Relaxed crystal structures

BaThSnO (P4/nmm), relaxed in r2SCAN+rVV10:
{"group": "P4/nmm", "origin": 2, "cell": {"a": 4.832, "c": 9.756}, "sites": [["Th", "2a", 0.75, 0.25, 0], ["Ba", "2c", 0.25, 0.25, 0.3445], ["Sn", "2c", 0.25, 0.25, 0.7422], ["O", "2c", 0.25, 0.25, 0.0577]]}

BaLa2SnOSe (P4/nmm), relaxed in r2SCAN+rVV10:
{"group": "P4/nmm", "origin": 2, "cell": {"a": 4.732, "c": 15.919}, "sites": [["La", "2a", 0.75, 0.25, 0], ["La", "2c", 0.25, 0.25, 0.1985], ["Sn", "2c", 0.25, 0.25, 0.8289], ["O", "2c", 0.25, 0.25, 0.0494], ["Se", "2c", 0.25, 0.25, 0.3957], ["Ba", "2c", 0.25, 0.25, 0.6034]]}

BaLa2SnOS (P4/nmm), relaxed in r2SCAN+rVV10:
{"group": "P4/nmm", "origin": 2, "cell": {"a": 4.695, "c": 15.649}, "sites": [["La", "2a", 0.75, 0.25, 0], ["La", "2c", 0.25, 0.25, 0.204], ["Sn", "2c", 0.25, 0.25, 0.8262], ["O", "2c", 0.25, 0.25, 0.0512], ["S", "2c", 0.25, 0.25, 0.397], ["Ba", "2c", 0.25, 0.25, 0.5998]]}

BaLa2SnOS (P4/nmm), relaxed in PBEsol:
{"group": "P4/nmm", "origin": 2, "cell": {"a": 4.651, "c": 15.506}, "sites": [["La", "2a", 0.75, 0.25, 0], ["La", "2c", 0.25, 0.25, 0.2045], ["Sn", "2c", 0.25, 0.25, 0.826], ["O", "2c", 0.25, 0.25, 0.052], ["S", "2c", 0.25, 0.25, 0.3969], ["Ba", "2c", 0.25, 0.25, 0.5994]]}

BaY2SnOS (P4/nmm), relaxed in r2SCAN+rVV10:
{"group": "P4/nmm", "origin": 2, "cell": {"a": 4.479, "c": 15.116}, "sites": [["Y", "2a", 0.75, 0.25, 0], ["Y", "2c", 0.25, 0.25, 0.1956], ["Sn", "2c", 0.25, 0.25, 0.8291], ["O", "2c", 0.25, 0.25, 0.0449], ["S", "2c", 0.25, 0.25, 0.3868], ["Ba", "2c", 0.25, 0.25, 0.6026]]}

BaLaYSnOS (P4/nmm), relaxed in r2SCAN+rVV10:
{"group": "P4/nmm", "origin": 2, "cell": {"a": 4.609, "c": 15.272}, "sites": [["La", "2a", 0.75, 0.25, 0], ["Y", "2c", 0.25, 0.25, 0.2035], ["Sn", "2c", 0.25, 0.25, 0.824], ["O", "2c", 0.25, 0.25, 0.0584], ["S", "2c", 0.25, 0.25, 0.3906], ["Ba", "2c", 0.25, 0.25, 0.6013]]}

BaLaYSnOS (P4/nmm), relaxed in r2SCAN+rVV10:
{"group": "P4/nmm", "origin": 2, "cell": {"a": 4.559, "c": 15.515}, "sites": [["Y", "2a", 0.75, 0.25, 0], ["La", "2c", 0.25, 0.25, 0.1975], ["Sn", "2c", 0.25, 0.25, 0.833], ["O", "2c", 0.25, 0.25, 0.0391], ["S", "2c", 0.25, 0.25, 0.3944], ["Ba", "2c", 0.25, 0.25, 0.601]]}

BaYThSnNS (P4/nmm), relaxed in r2SCAN+rVV10:
{"group": "P4/nmm", "origin": 2, "cell": {"a": 4.616, "c": 15.235}, "sites": [["Th", "2a", 0.75, 0.25, 0], ["Y", "2c", 0.25, 0.25, 0.2021], ["Sn", "2c", 0.25, 0.25, 0.8245], ["N", "2c", 0.25, 0.25, 0.0533], ["S", "2c", 0.25, 0.25, 0.3908], ["Ba", "2c", 0.25, 0.25, 0.6012]]}

RaLa2SnOS (P4/nmm), relaxed in r2SCAN+rVV10:
{"group": "P4/nmm", "origin": 2, "cell": {"a": 4.727, "c": 15.863}, "sites": [["La", "2a", 0.75, 0.25, 0], ["La", "2c", 0.25, 0.25, 0.2004], ["Sn", "2c", 0.25, 0.25, 0.8295], ["O", "2c", 0.25, 0.25, 0.0504], ["S", "2c", 0.25, 0.25, 0.3926], ["Ra", "2c", 0.25, 0.25, 0.6019]]}

RaLaYSnOS (P4/nmm), relaxed in r2SCAN+rVV10:
{"group": "P4/nmm", "origin": 2, "cell": {"a": 4.597, "c": 15.732}, "sites": [["Y", "2a", 0.75, 0.25, 0], ["La", "2c", 0.25, 0.25, 0.1938], ["Sn", "2c", 0.25, 0.25, 0.8361], ["O", "2c", 0.25, 0.25, 0.0386], ["S", "2c", 0.25, 0.25, 0.3895], ["Ra", "2c", 0.25, 0.25, 0.6032]]}

Ba2LaYSnOS2 (P4/nmm), relaxed in r2SCAN+rVV10:
{"group": "P4/nmm", "origin": 2, "cell": {"a": 4.551, "c": 21.895}, "sites": [["Y", "2a", 0.75, 0.25, 0], ["La", "2c", 0.25, 0.25, 0.1402], ["Sn", "2c", 0.25, 0.25, 0.8819], ["O", "2c", 0.25, 0.25, 0.0278], ["S", "2c", 0.25, 0.25, 0.2799], ["Ba", "2c", 0.25, 0.25, 0.7174], ["Ba", "2c", 0.25, 0.25, 0.4269], ["S", "2c", 0.25, 0.25, 0.5722]]}

BaLaYSnOS (P4/mmm), relaxed in r2SCAN+rVV10:
{"group": "P4/mmm", "cell": {"a": 4.559, "c": 31.011}, "sites": [["S", "1a", 0, 0, 0], ["Ba", "1c", 0.5, 0.5, 0], ["La", "2g", 0, 0, 0.0997], ["Sn", "2h", 0.5, 0.5, 0.1152], ["O", "2g", 0, 0, 0.1788], ["Y", "4i", 0, 0.5, 0.1986], ["O", "2h", 0.5, 0.5, 0.2182], ["Sn", "2g", 0, 0, 0.2819], ["La", "2h", 0.5, 0.5, 0.2975], ["S", "2h", 0.5, 0.5, 0.3961], ["Ba", "2g", 0, 0, 0.3979], ["S", "1b", 0, 0, 0.5], ["Ba", "1d", 0.5, 0.5, 0.5]]}

BaLaYSnOS (Cmcm), relaxed in r2SCAN+rVV10:
{"group": "Cmcm", "cell": {"a": 4.763, "b": 30.936, "c": 4.125}, "sites": [["Y", "4c", 0, 0.7677, 0.25], ["O", "4c", 0, 0.2661, 0.25], ["Ba", "4c", 0, 0.3569, 0.25], ["Sn", "4c", 0, 0.4669, 0.25], ["S", "4c", 0, 0.1618, 0.25], ["La", "4c", 0, 0.0556, 0.25]]}
